Relaxed structures from a DFT study of these cases:
- Mo(CO)6 adsorbed on a full inhibitor layer of butanoic acid (bound by nPrCOOH → C4H7O* + O* + ½ H2; 3.9 per nm²) on bare Mo(110)
- the reaction [O]* + Mo(CO)6 → [O]Mo(CO)5* + CO at a full inhibitor layer of butanoic acid (bound by nPrCOOH → C4H7O* + O* + ½ H2; 3.9 per nm²) on bare Mo(110)
- the reaction Mo(CO)6 → Mo(CO)5* + CO* at a full inhibitor layer of butanoic acid (bound by nPrCOOH → C4H7O* + O* + ½ H2; 3.9 per nm²) on bare Mo(110)
- Mo(CO)6 adsorbed on a full inhibitor layer of butanoic acid (bound by nPrCOOH → C4H7O* + O* + ½ H2; 3.9 per nm²), less one molecule per cell, on bare Mo(110)
- the reaction Mo(CO)6 → Mo(CO)5* + CO* at a full inhibitor layer of butanoic acid (bound by nPrCOOH → C4H7O* + O* + ½ H2; 3.9 per nm²), less one molecule per cell, on bare Mo(110)
- the reaction [O]* + Mo(CO)6 → [O]Mo(CO)5* + CO at a full inhibitor layer of butanoic acid (bound by nPrCOOH → C4H7O* + O* + ½ H2; 3.9 per nm²), less one molecule per cell, on bare Mo(110)

They can include metastable forms and reference structures, such as a clean host or a free molecule. Learned potentials proposed many of the starting structures, and made any amorphous part.

A slab (C30H42Mo89O18), relaxed in r2SCAN+rVV10 with the first 44 atoms held:
179
Lattice="12.9631 0 0 -6.1003 11.8623 0 0 0 30" pbc="T T F"
Mo 6.482 0 6
Mo 9.15 0.539 6
Mo 11.819 1.078 6
Mo 1.525 1.618 6
Mo 4.194 2.157 6
Mo 6.863 2.696 6
Mo 9.532 3.235 6
Mo -0.762 3.774 6
Mo 1.906 4.314 6
Mo 4.575 4.853 6
Mo 7.244 5.392 6
Mo -3.05 5.931 6
Mo -0.381 6.47 6
Mo 2.288 7.01 6
Mo 4.957 7.549 6
Mo 7.625 8.088 6
Mo -2.669 8.627 6
Mo 0 9.166 6
Mo 2.669 9.706 6
Mo 5.338 10.245 6
Mo -4.957 10.784 6
Mo -2.288 11.323 6
Mo 0 0 8.223
Mo 2.669 0.539 8.223
Mo 5.338 1.078 8.223
Mo 8.007 1.618 8.223
Mo 10.676 2.157 8.223
Mo 0.381 2.696 8.223
Mo 3.05 3.235 8.223
Mo 5.719 3.774 8.223
Mo 8.388 4.314 8.223
Mo -1.906 4.853 8.223
Mo 0.763 5.392 8.223
Mo 3.431 5.931 8.223
Mo 6.1 6.47 8.223
Mo 8.769 7.01 8.223
Mo -1.525 7.549 8.223
Mo 1.144 8.088 8.223
Mo 3.813 8.627 8.223
Mo 6.482 9.166 8.223
Mo -3.813 9.706 8.223
Mo -1.144 10.245 8.223
Mo 1.525 10.784 8.223
Mo 4.194 11.323 8.223
Mo 9.11 0.547 10.418
Mo 4.192 2.144 10.378
Mo 9.521 3.261 10.425
Mo -3.032 5.931 10.44
Mo 2.333 6.969 10.407
Mo 2.674 9.647 10.421
Mo 0.377 11.829 10.445
Mo 11.797 1.111 10.478
Mo 1.537 1.623 10.475
Mo 6.845 2.685 10.464
Mo -0.749 3.765 10.469
Mo 1.891 4.306 10.455
Mo 4.593 4.829 10.471
Mo 7.274 5.422 10.494
Mo -0.37 6.489 10.461
Mo 5.002 7.561 10.473
Mo 7.639 8.116 10.488
Mo -2.654 8.62 10.495
Mo -0.011 9.161 10.466
Mo 5.321 10.304 10.453
Mo -4.967 10.79 10.507
Mo -2.283 11.317 10.477
Mo 2.563 0.55 12.604
Mo 5.231 1.104 12.636
Mo 7.984 1.626 12.586
Mo 10.612 2.118 12.621
Mo 5.717 3.782 12.582
Mo -1.906 4.863 12.634
Mo 0.815 5.415 12.607
Mo 3.402 5.96 12.65
Mo 3.837 8.613 12.569
Mo 1.559 10.781 12.6
Mo 4.114 11.28 12.649
Mo 3.11 3.201 12.674
Mo 8.365 4.303 12.665
Mo 6.196 6.516 12.691
Mo 8.85 7.093 12.742
Mo -1.512 7.54 12.713
Mo 1.165 8.05 12.686
Mo -3.738 9.703 12.687
Mo -0.012 0.207 12.757
Mo 0.381 2.807 12.761
Mo 6.427 9.22 12.768
Mo -1.107 10.28 12.775
O 11.288 0.652 13.843
O -1.286 3.299 13.829
O 6.804 4.904 13.816
O 4.674 2.646 13.895
O 2.818 7.505 13.865
O 4.798 9.789 13.872
C 6.925 0.25 14.077
O 9.461 5.462 14.146
C -4.506 11.172 14.141
C 2.331 4.521 14.158
C 7.254 7.903 14.229
O 7.176 10.661 14.245
O 0.97 4.234 14.301
C -2.369 6.276 14.259
C 0.249 8.941 14.328
O -0.511 11.757 14.309
O 8.56 8.366 14.354
O -1.115 8.904 14.397
H 8.082 2.057 14.594
C 7.554 1.16 15.096
H 3.065 0.411 15.257
H 3.989 5.278 15.294
H 5.734 6.875 15.336
H 1.974 9.57 15.405
H 3.132 11.71 15.405
C 2.945 4.978 15.457
C 6.682 7.4 15.527
C -3.925 11.647 15.451
H -0.879 6.741 15.648
C 0.918 9.369 15.609
H 6.765 1.664 15.665
C -1.916 6.411 15.68
H 10.087 2.145 15.823
H 2.41 5.868 15.813
H 0.916 1.477 15.86
H -1.665 4.282 15.893
C 8.635 0.55 15.996
H 7.368 6.657 15.958
H 5.787 9.289 16.044
H 0.454 10.301 15.951
H -3.531 10.759 15.971
H 3.531 3.049 16.201
H -2.485 7.22 16.16
C 1.184 0.529 16.343
H 1.166 7.368 16.362
H -5.841 11.811 16.408
C 2.907 3.886 16.53
C -2.003 5.121 16.504
C 6.411 8.532 16.524
C 9.546 1.603 16.604
H 1.882 3.514 16.615
C 0.828 8.339 16.738
O 6.788 4.04 16.81
H 9.917 4.918 16.769
H 7.362 9.015 16.773
H 2.044 11.825 16.778
H -0.214 8.221 17.045
H 8.978 2.332 17.186
H 10.287 1.149 17.263
H -0.084 5.354 17.47
H 4.773 7.533 17.533
H 2.721 8.896 17.633
C 1.751 0.773 17.734
H 2.707 1.299 17.687
H 4.38 4.857 17.783
C -1.133 5.218 17.751
C 5.735 7.996 17.775
C 7.062 4.176 17.91
C 3.382 4.424 17.872
C 1.678 8.759 17.929
H 2.718 5.213 18.238
H 1.069 1.374 18.34
H 6.351 7.232 18.253
H -4.182 11.69 18.256
H -1.197 4.31 18.352
H -1.417 6.066 18.381
H 1.324 9.703 18.35
H 5.552 8.783 18.509
H 3.418 3.64 18.632
H 1.649 8.01 18.723
O 9.102 7.081 19.066
C 8.547 6.134 19.382
O 10.2 2.688 19.78
C 9.247 3.316 19.773
Mo 7.523 4.427 19.899
C 5.793 5.492 20.223
C 6.484 2.703 20.3
O 5.897 1.743 20.497
O 4.836 6.066 20.459
C 7.963 4.706 21.885
O 8.203 4.866 22.989

A slab (C30H42Mo89O18), relaxed in r2SCAN+rVV10 with the first 44 atoms held:
179
Lattice="12.9631 0 0 -6.1003 11.8623 0 0 0 30" pbc="T T F"
Mo 6.482 0 6
Mo 9.15 0.539 6
Mo 11.819 1.078 6
Mo 1.525 1.618 6
Mo 4.194 2.157 6
Mo 6.863 2.696 6
Mo 9.532 3.235 6
Mo -0.762 3.774 6
Mo 1.906 4.314 6
Mo 4.575 4.853 6
Mo 7.244 5.392 6
Mo -3.05 5.931 6
Mo -0.381 6.47 6
Mo 2.288 7.01 6
Mo 4.957 7.549 6
Mo 7.625 8.088 6
Mo -2.669 8.627 6
Mo 0 9.166 6
Mo 2.669 9.706 6
Mo 5.338 10.245 6
Mo -4.957 10.784 6
Mo -2.288 11.323 6
Mo 0 0 8.223
Mo 2.669 0.539 8.223
Mo 5.338 1.078 8.223
Mo 8.007 1.618 8.223
Mo 10.676 2.157 8.223
Mo 0.381 2.696 8.223
Mo 3.05 3.235 8.223
Mo 5.719 3.774 8.223
Mo 8.388 4.314 8.223
Mo -1.906 4.853 8.223
Mo 0.763 5.392 8.223
Mo 3.431 5.931 8.223
Mo 6.1 6.47 8.223
Mo 8.769 7.01 8.223
Mo -1.525 7.549 8.223
Mo 1.144 8.088 8.223
Mo 3.813 8.627 8.223
Mo 6.482 9.166 8.223
Mo -3.813 9.706 8.223
Mo -1.144 10.245 8.223
Mo 1.525 10.784 8.223
Mo 4.194 11.323 8.223
Mo 9.11 0.548 10.421
Mo 4.194 2.141 10.376
Mo 9.525 3.265 10.428
Mo -3.028 5.929 10.447
Mo 2.335 6.967 10.403
Mo 2.675 9.649 10.419
Mo 0.377 11.829 10.446
Mo 11.797 1.114 10.48
Mo 1.536 1.621 10.474
Mo 6.846 2.683 10.465
Mo -0.745 3.768 10.474
Mo 1.894 4.305 10.451
Mo 4.596 4.827 10.468
Mo 7.275 5.424 10.492
Mo -0.371 6.489 10.464
Mo 5.002 7.562 10.471
Mo 7.634 8.114 10.484
Mo -2.657 8.619 10.497
Mo -0.015 9.158 10.466
Mo 5.321 10.305 10.453
Mo -4.966 10.792 10.505
Mo -2.283 11.317 10.477
Mo 2.565 0.547 12.607
Mo 5.239 1.098 12.638
Mo 7.99 1.623 12.589
Mo 10.615 2.123 12.625
Mo 5.721 3.782 12.579
Mo 0.82 5.411 12.606
Mo 3.408 5.958 12.647
Mo 3.834 8.615 12.567
Mo 1.553 10.779 12.6
Mo 4.115 11.282 12.649
Mo 3.114 3.191 12.66
Mo 8.364 4.302 12.66
Mo -1.895 4.873 12.651
Mo 6.187 6.517 12.689
Mo 8.841 7.105 12.737
Mo -1.507 7.527 12.736
Mo 1.174 8.043 12.665
Mo -3.744 9.707 12.681
Mo -0.013 0.208 12.758
Mo 0.38 2.809 12.764
Mo 6.42 9.229 12.765
Mo -1.11 10.284 12.775
O 11.284 0.654 13.844
O -1.285 3.304 13.839
O 6.798 4.908 13.818
O 4.677 2.647 13.888
O 2.82 7.498 13.862
O 4.793 9.787 13.875
C 6.925 0.242 14.088
C 2.349 4.515 14.143
O 9.475 5.412 14.117
C -4.512 11.17 14.142
C 7.225 7.908 14.228
O 0.991 4.229 14.304
C -2.455 6.34 14.288
O 8.53 8.376 14.346
C 0.271 8.948 14.298
O 7.168 10.667 14.251
O -0.511 11.757 14.321
O -1.093 8.915 14.391
H 8.125 2.014 14.622
C 7.571 1.133 15.116
H 3.077 0.392 15.249
H 4.055 5.211 15.234
C 3.009 4.937 15.432
H 5.689 6.943 15.371
H 2.021 9.479 15.377
C -3.922 11.642 15.448
H 3.114 11.635 15.393
C 6.669 7.413 15.535
C 0.967 9.281 15.589
H 6.794 1.647 15.696
H 2.515 5.831 15.831
C -2.216 6.518 15.76
H 0.959 1.499 15.868
H 10.111 2.05 15.906
H 7.331 6.629 15.919
H -1.551 7.361 15.922
C 8.632 0.471 16.004
H 3.425 2.916 16.036
H -0.684 5.013 15.967
H 0.527 10.19 16.013
H -3.536 10.751 15.969
H 0.902 7.18 16.093
H 10.655 4.406 16.181
H -3.181 6.773 16.218
H 5.77 9.249 16.216
C 1.202 0.54 16.343
C -1.654 5.25 16.414
H -5.836 11.843 16.401
C 2.99 3.817 16.478
C 0.879 8.142 16.618
C 6.509 8.529 16.575
C 9.57 1.469 16.659
H 1.949 3.59 16.726
H 7.458 9.068 16.66
H 2.02 11.732 16.762
O 7.982 4.626 16.937
H 2.982 8.115 17.106
H -0.081 8.195 17.137
H 10.313 0.958 17.275
H 9.024 2.165 17.299
H 4.811 4.414 17.481
C 2.022 8.216 17.619
C 1.773 0.759 17.738
H 2.744 1.257 17.696
C 3.761 4.222 17.723
H 5.187 7.365 17.847
C -1.52 5.407 17.922
C 6.106 7.953 17.925
C 7.857 4.426 18.054
H 2.026 9.175 18.144
H 3.353 5.136 18.162
H -0.833 6.216 18.181
H 1.107 1.373 18.347
H 6.886 7.292 18.316
H -4.187 11.668 18.253
H -1.144 4.49 18.38
H -2.485 5.642 18.381
H 1.952 7.426 18.37
H 3.728 3.442 18.488
H 5.935 8.739 18.663
O 6.033 1.388 18.959
C 6.596 2.293 19.371
O 10.399 2.345 19.992
C 9.403 2.903 19.985
Mo 7.63 3.94 20.035
C 5.905 5.049 20.208
O 4.974 5.69 20.363
C 8.669 5.616 20.613
O 9.239 6.555 20.922
C 7.387 3.343 21.986
O 7.251 2.995 23.064

A slab (C24H42Mo88O12), relaxed in r2SCAN+rVV10 with the first 44 atoms held:
166
Lattice="12.9631 0 0 -6.1003 11.8623 0 0 0 27.5" pbc="T T F"
Mo 6.482 0 6
Mo 9.15 0.539 6
Mo 11.819 1.078 6
Mo 1.525 1.618 6
Mo 4.194 2.157 6
Mo 6.863 2.696 6
Mo 9.532 3.235 6
Mo -0.762 3.774 6
Mo 1.906 4.314 6
Mo 4.575 4.853 6
Mo 7.244 5.392 6
Mo -3.05 5.931 6
Mo -0.381 6.47 6
Mo 2.288 7.01 6
Mo 4.957 7.549 6
Mo 7.625 8.088 6
Mo -2.669 8.627 6
Mo 0 9.166 6
Mo 2.669 9.706 6
Mo 5.338 10.245 6
Mo -4.957 10.784 6
Mo -2.288 11.323 6
Mo 0 0 8.223
Mo 2.669 0.539 8.223
Mo 5.338 1.078 8.223
Mo 8.007 1.618 8.223
Mo 10.676 2.157 8.223
Mo 0.381 2.696 8.223
Mo 3.05 3.235 8.223
Mo 5.719 3.774 8.223
Mo 8.388 4.314 8.223
Mo -1.906 4.853 8.223
Mo 0.763 5.392 8.223
Mo 3.431 5.931 8.223
Mo 6.1 6.47 8.223
Mo 8.769 7.01 8.223
Mo -1.525 7.549 8.223
Mo 1.144 8.088 8.223
Mo 3.813 8.627 8.223
Mo 6.482 9.166 8.223
Mo -3.813 9.706 8.223
Mo -1.144 10.245 8.223
Mo 1.525 10.784 8.223
Mo 4.194 11.323 8.223
Mo 9.126 0.546 10.424
Mo 1.541 1.644 10.449
Mo 4.196 2.169 10.398
Mo 9.539 3.251 10.443
Mo -0.76 3.777 10.447
Mo 1.893 4.309 10.446
Mo 2.316 6.964 10.403
Mo 2.673 9.649 10.418
Mo 0.38 11.833 10.442
Mo 11.803 1.104 10.484
Mo 6.854 2.678 10.455
Mo 4.597 4.84 10.476
Mo 7.279 5.407 10.5
Mo -3.036 5.946 10.463
Mo -0.401 6.502 10.452
Mo 4.998 7.556 10.503
Mo 7.618 8.1 10.495
Mo -2.658 8.639 10.494
Mo -0.021 9.167 10.47
Mo 5.338 10.286 10.46
Mo -4.95 10.803 10.466
Mo -2.267 11.338 10.463
Mo 2.595 0.581 12.582
Mo 8.009 1.614 12.59
Mo 5.71 3.721 12.574
Mo 0.77 5.435 12.602
Mo 3.381 5.936 12.645
Mo 3.795 8.617 12.57
Mo -3.821 9.786 12.604
Mo 1.565 10.77 12.599
Mo 4.153 11.282 12.634
Mo 0.029 0.181 12.712
Mo 5.254 1.111 12.652
Mo 10.664 2.104 12.652
Mo 0.411 2.758 12.689
Mo 3.08 3.276 12.714
Mo 8.378 4.28 12.657
Mo -1.831 4.857 12.671
Mo 8.834 7.142 12.745
Mo 1.143 8.06 12.674
Mo 6.184 6.39 12.757
Mo -1.593 7.6 12.757
Mo 6.49 9.206 12.761
Mo -1.108 10.306 12.759
O 4.791 9.795 13.836
O 11.375 0.597 13.857
O 4.637 2.645 13.914
O -1.201 3.293 13.862
O 6.801 4.771 13.851
O 2.805 7.495 13.861
C 6.953 0.211 14.1
O 9.548 5.368 14.077
C 1.985 4.691 14.243
O -5.309 10.378 14.233
C -4.386 11.384 14.17
O 1.668 3.315 14.273
C -2.461 6.37 14.289
O -0.49 11.749 14.319
O 7.532 7.151 14.378
C 6.411 7.87 14.392
C 0.229 8.827 14.383
O -1.119 8.942 14.398
H 8.13 2.011 14.606
C 7.585 1.129 15.111
H 3.029 0.754 15.301
H 3.183 11.707 15.413
C 2.23 0.018 15.491
H 4.59 7.942 15.494
C 2.485 5.091 15.611
H 2.912 6.095 15.585
H 1.875 9.392 15.633
H 6.8 1.643 15.678
C 5.659 7.843 15.689
C 0.87 8.972 15.744
H 0.633 1.431 15.764
C -2.132 6.475 15.752
H 3.283 4.395 15.907
H -1.18 6.995 15.867
C 8.653 0.507 16.016
H 10.062 2.15 15.96
H -3.391 11.043 16.019
H -1.995 5.453 16.13
H 1.041 7.941 16.093
H 5.834 6.865 16.157
H -3.315 8.212 16.188
H 5.897 9.921 16.156
H 0.562 5.729 16.319
C 1.143 0.663 16.354
H 8.801 6.695 16.434
H -0.029 10.774 16.518
C 1.354 5.047 16.644
C -3.201 7.193 16.578
C 6.089 8.964 16.646
H -5.709 11.77 16.604
C 9.516 1.557 16.7
H 0.91 4.047 16.651
H 7.168 8.904 16.822
H -0.959 9.331 16.816
C 0.061 9.722 16.8
H 2.049 11.74 16.756
H 8.912 2.238 17.305
H 10.255 1.087 17.352
H 2.47 2.044 17.36
C 1.73 1.28 17.615
H 4.249 8.953 17.786
C 1.841 5.423 18.035
H 2.291 6.42 18.037
C 5.326 8.88 17.961
C -2.838 7.224 18.056
H 2.227 0.528 18.232
H 0.956 1.755 18.221
H -1.869 7.704 18.219
C 0.692 9.581 18.178
H 1.723 9.945 18.187
H 2.6 4.72 18.388
H -2.777 6.212 18.464
H 5.514 7.931 18.47
H 0.717 8.534 18.491
H -3.583 7.772 18.636
H 5.61 9.687 18.639
H 1.024 5.423 18.759
H 0.135 10.142 18.931

A slab (C30H42Mo89O18), relaxed in r2SCAN+rVV10 with the first 44 atoms held:
179
Lattice="12.9631 0 0 -6.1003 11.8623 0 0 0 30" pbc="T T F"
Mo 6.482 0 6
Mo 9.15 0.539 6
Mo 11.819 1.078 6
Mo 1.525 1.618 6
Mo 4.194 2.157 6
Mo 6.863 2.696 6
Mo 9.532 3.235 6
Mo -0.762 3.774 6
Mo 1.906 4.314 6
Mo 4.575 4.853 6
Mo 7.244 5.392 6
Mo -3.05 5.931 6
Mo -0.381 6.47 6
Mo 2.288 7.01 6
Mo 4.957 7.549 6
Mo 7.625 8.088 6
Mo -2.669 8.627 6
Mo 0 9.166 6
Mo 2.669 9.706 6
Mo 5.338 10.245 6
Mo -4.957 10.784 6
Mo -2.288 11.323 6
Mo 0 0 8.223
Mo 2.669 0.539 8.223
Mo 5.338 1.078 8.223
Mo 8.007 1.618 8.223
Mo 10.676 2.157 8.223
Mo 0.381 2.696 8.223
Mo 3.05 3.235 8.223
Mo 5.719 3.774 8.223
Mo 8.388 4.314 8.223
Mo -1.906 4.853 8.223
Mo 0.763 5.392 8.223
Mo 3.431 5.931 8.223
Mo 6.1 6.47 8.223
Mo 8.769 7.01 8.223
Mo -1.525 7.549 8.223
Mo 1.144 8.088 8.223
Mo 3.813 8.627 8.223
Mo 6.482 9.166 8.223
Mo -3.813 9.706 8.223
Mo -1.144 10.245 8.223
Mo 1.525 10.784 8.223
Mo 4.194 11.323 8.223
Mo 9.126 0.549 10.421
Mo 4.2 2.162 10.404
Mo 9.544 3.256 10.448
Mo -0.409 6.51 10.43
Mo 2.299 6.987 10.364
Mo 2.678 9.644 10.406
Mo 0.385 11.835 10.422
Mo 11.808 1.108 10.48
Mo 1.537 1.654 10.451
Mo 6.857 2.684 10.462
Mo -0.759 3.786 10.46
Mo 1.915 4.321 10.452
Mo 4.604 4.835 10.512
Mo 7.286 5.401 10.515
Mo -3.032 5.944 10.473
Mo 4.98 7.53 10.54
Mo 7.604 8.087 10.483
Mo -2.672 8.638 10.483
Mo -0.03 9.168 10.458
Mo 5.34 10.284 10.451
Mo -4.948 10.805 10.462
Mo -2.271 11.345 10.459
Mo 0.783 5.409 12.525
Mo 2.599 0.565 12.597
Mo 5.304 1.091 12.65
Mo 8.021 1.592 12.584
Mo 10.665 2.118 12.644
Mo 5.708 3.701 12.607
Mo 3.782 8.622 12.573
Mo -3.831 9.792 12.593
Mo 1.561 10.738 12.554
Mo 4.16 11.281 12.616
Mo 0.034 0.167 12.688
Mo 0.429 2.755 12.728
Mo 3.07 3.202 12.7
Mo 8.394 4.279 12.672
Mo -1.863 4.85 12.714
Mo 8.809 7.159 12.73
Mo -1.54 7.564 12.748
Mo 1.181 8.039 12.677
Mo -1.12 10.297 12.718
Mo 6.192 6.407 12.803
Mo 6.502 9.214 12.757
Mo 3.427 5.894 12.864
O 11.378 0.599 13.83
O 4.8 9.809 13.82
O 4.61 2.536 13.908
O -1.203 3.274 13.871
O 6.845 4.758 13.856
O 2.761 7.586 13.927
C 6.972 0.12 14.075
O 9.585 5.428 14.114
O -5.294 10.364 14.247
C -4.407 11.393 14.183
O 1.718 3.265 14.329
C 1.589 4.65 14.314
C -2.626 6.588 14.311
O -1.17 8.974 14.341
O -0.471 11.698 14.298
O 7.54 7.177 14.417
C 6.433 7.915 14.414
C 0.164 8.762 14.382
C 4.272 5.277 14.535
H 8.301 1.759 14.667
C 7.701 0.903 15.127
H 3.189 11.321 15.24
H 2.876 0.9 15.294
H 4.581 7.98 15.445
C 2.139 0.106 15.495
O 4.601 4.945 15.618
H 0.363 1.317 15.651
C 1.515 5.155 15.724
H 1.689 6.232 15.744
C -2.573 7.069 15.749
C 5.646 7.949 15.688
H 1.775 9.093 15.747
H 6.979 1.416 15.768
H -0.633 5.263 15.764
H -2.966 8.092 15.755
C 0.713 8.836 15.786
C 8.729 0.096 15.934
H -1.522 7.177 16.035
H 5.974 10.05 15.995
H 10.243 1.641 16.098
O 8.349 3.639 16.147
H -3.424 11.198 16.065
H 0.002 3.713 16.244
H 5.839 7.014 16.223
H 0.69 7.802 16.162
C 0.972 0.684 16.306
H 2.312 4.68 16.311
C 0.162 4.789 16.347
H -0.053 10.749 16.444
H 8.622 6.162 16.548
C 7.301 3.832 16.566
C 5.962 9.143 16.6
H 2.078 11.284 16.593
H -5.773 11.724 16.626
C 9.698 0.946 16.741
H 10.084 5.243 16.843
C 9.676 6.256 16.813
H -1.107 9.409 16.783
C -0.057 9.71 16.776
H 6.961 9.023 17.032
O 4.708 1.05 17.11
C 4.942 2.173 17.134
H 10.431 0.304 17.232
H 2.035 2.352 17.181
H 3.937 9.513 17.244
C 1.444 1.492 17.506
H 9.184 1.523 17.512
Mo 5.525 4.092 17.53
C 4.907 9.277 17.691
C 0.077 5.191 17.81
H 0.235 6.265 17.941
H 0.594 1.869 18.078
H 2.063 0.892 18.176
H -0.901 4.945 18.23
C -3.14 6.934 18.169
H -3.644 7.905 18.177
C 0.518 9.595 18.181
H 1.575 9.874 18.212
C 6.236 5.839 18.311
H 4.794 8.357 18.265
H 0.832 4.676 18.404
H -2.089 7.104 18.413
H 5.159 10.075 18.392
H 0.446 8.57 18.554
C 3.866 4.338 18.708
O 6.687 6.716 18.896
H -0.016 10.242 18.878
H 9.387 6.334 18.968
C 6.372 3.284 19.085
O 3.032 4.435 19.486
O 6.891 2.79 19.99

A slab (C24H42Mo88O12), relaxed in r2SCAN+rVV10 with the first 44 atoms held:
166
Lattice="12.9631 0 0 -6.1003 11.8623 0 0 0 27.5" pbc="T T F"
Mo 6.482 0 6
Mo 9.15 0.539 6
Mo 11.819 1.078 6
Mo 1.525 1.618 6
Mo 4.194 2.157 6
Mo 6.863 2.696 6
Mo 9.532 3.235 6
Mo -0.762 3.774 6
Mo 1.906 4.314 6
Mo 4.575 4.853 6
Mo 7.244 5.392 6
Mo -3.05 5.931 6
Mo -0.381 6.47 6
Mo 2.288 7.01 6
Mo 4.957 7.549 6
Mo 7.625 8.088 6
Mo -2.669 8.627 6
Mo 0 9.166 6
Mo 2.669 9.706 6
Mo 5.338 10.245 6
Mo -4.957 10.784 6
Mo -2.288 11.323 6
Mo 0 0 8.223
Mo 2.669 0.539 8.223
Mo 5.338 1.078 8.223
Mo 8.007 1.618 8.223
Mo 10.676 2.157 8.223
Mo 0.381 2.696 8.223
Mo 3.05 3.235 8.223
Mo 5.719 3.774 8.223
Mo 8.388 4.314 8.223
Mo -1.906 4.853 8.223
Mo 0.763 5.392 8.223
Mo 3.431 5.931 8.223
Mo 6.1 6.47 8.223
Mo 8.769 7.01 8.223
Mo -1.525 7.549 8.223
Mo 1.144 8.088 8.223
Mo 3.813 8.627 8.223
Mo 6.482 9.166 8.223
Mo -3.813 9.706 8.223
Mo -1.144 10.245 8.223
Mo 1.525 10.784 8.223
Mo 4.194 11.323 8.223
Mo 9.111 0.554 10.424
Mo 4.192 2.135 10.374
Mo 9.526 3.266 10.439
Mo -0.733 3.748 10.432
Mo 1.894 4.3 10.449
Mo -3.041 5.926 10.447
Mo 2.331 6.969 10.405
Mo 2.672 9.648 10.417
Mo 5.32 10.305 10.449
Mo 0.378 11.828 10.446
Mo 11.801 1.111 10.48
Mo 1.543 1.61 10.473
Mo 6.855 2.69 10.472
Mo 4.592 4.826 10.463
Mo 7.274 5.431 10.51
Mo -0.373 6.479 10.452
Mo 4.996 7.566 10.465
Mo 7.638 8.114 10.492
Mo -2.651 8.607 10.497
Mo -0.012 9.155 10.465
Mo -4.968 10.784 10.503
Mo -2.284 11.308 10.477
Mo 2.564 0.535 12.599
Mo 5.227 1.085 12.63
Mo 7.975 1.632 12.593
Mo 10.594 2.151 12.64
Mo 5.709 3.769 12.571
Mo -1.853 4.825 12.632
Mo 0.8 5.432 12.615
Mo 3.396 5.96 12.631
Mo 3.826 8.618 12.562
Mo 1.556 10.794 12.595
Mo 4.107 11.289 12.648
Mo 3.116 3.188 12.657
Mo 8.348 4.319 12.746
Mo 6.174 6.525 12.671
Mo -1.521 7.511 12.68
Mo 1.145 8.052 12.677
Mo -3.744 9.681 12.69
Mo -0.023 0.21 12.755
Mo 0.393 2.794 12.753
Mo 8.889 7.03 12.808
Mo 6.406 9.243 12.755
Mo -1.111 10.253 12.775
O 11.275 0.662 13.834
O -1.242 3.281 13.847
O 6.708 4.919 13.82
O 2.795 7.509 13.849
O 4.672 2.632 13.884
O 4.78 9.794 13.87
C 6.901 0.241 14.084
C 2.357 4.525 14.131
C -4.519 11.153 14.129
C 7.228 7.928 14.199
O 7.153 10.671 14.245
O 1.001 4.231 14.29
O 9.021 5.591 14.343
C -2.599 5.896 14.269
O 8.539 8.376 14.341
C 0.16 8.873 14.311
O -0.53 11.729 14.308
O -1.198 8.826 14.394
H 8.043 2.055 14.607
C 7.503 1.165 15.106
H 3.078 0.382 15.219
H 4.063 5.24 15.209
H 5.592 7.063 15.267
C 3.02 4.96 15.414
H 1.901 9.475 15.396
C -3.917 11.629 15.428
H -0.933 6.317 15.542
C 6.607 7.431 15.479
H 3.114 11.772 15.462
C -1.977 6.012 15.636
C 0.842 9.279 15.592
H 6.699 1.672 15.655
H 2.522 5.855 15.805
H 0.961 1.481 15.856
H 7.177 6.573 15.856
H -3.523 10.739 15.946
C 8.563 0.573 16.04
H 9.955 2.229 15.97
H 3.47 2.956 16.046
H -1.949 4.972 16
H 0.384 10.208 15.953
H 5.922 9.36 16.148
C 1.216 0.527 16.333
H 1.094 7.259 16.277
H -2.527 7.93 16.446
H -5.817 11.824 16.408
C 3.015 3.854 16.475
H 9.167 6.731 16.527
C 6.504 8.526 16.547
C 9.396 1.654 16.714
H 1.977 3.609 16.717
C -2.723 6.875 16.656
C 0.723 8.209 16.677
H 7.51 8.908 16.752
H 1.958 11.812 16.785
H -0.333 8.065 16.913
H 8.768 2.348 17.279
H 10.122 1.216 17.401
H 4.816 4.502 17.488
H 4.867 7.588 17.614
C 1.806 0.757 17.717
H 2.769 1.269 17.658
C 3.771 4.286 17.723
H 2.553 8.768 17.696
C 5.866 7.985 17.819
C 1.5 8.591 17.928
C -2.336 6.517 18.087
H 3.336 5.192 18.154
H -1.257 6.579 18.244
H 6.46 7.174 18.248
H -4.134 11.67 18.233
H 1.142 1.365 18.334
H -2.64 5.494 18.323
H 1.099 9.504 18.376
H 3.751 3.51 18.49
H 5.766 8.766 18.576
H 1.451 7.803 18.682
H -2.817 7.183 18.806
